Relaxed crystal structures

Ti3O (P-31m), relaxed in r2SCAN:
{"group": "P-31m", "cell": {"a": 5.135, "c": 4.765}, "sites": [["Ti", "6k", 0.3383, 0, 0.2647], ["O", "2c", "1/3", "2/3", 0]]}

Ti3N (P-31m), relaxed in r2SCAN:
{"group": "P-31m", "cell": {"a": 5.19, "c": 4.774}, "sites": [["Ti", "6k", 0.3461, 0, 0.252], ["N", "2c", "1/3", "2/3", 0]]}

Ti3O (P6322), relaxed in r2SCAN:
{"group": "P6_322", "cell": {"a": 5.135, "c": 4.77}, "sites": [["Ti", "6g", 0.339, 0, 0], ["O", "2c", "1/3", "2/3", 0.25]]}

Ti3O (R-3c), relaxed in r2SCAN:
{"group": "R-3c", "cell": {"a": 5.145, "c": 14.33}, "sites": [["Ti", "18e", 0.3431, 0, 0.25], ["O", "6b", 0, 0, 0]]}

Ti3O (R-3), relaxed in r2SCAN:
{"group": "R-3", "cell": {"a": 5.148, "c": 14.218}, "sites": [["Ti", "18f", 0.3404, 0.0004, 0.0884], ["O", "6c", 0, 0, 0.3333]]}
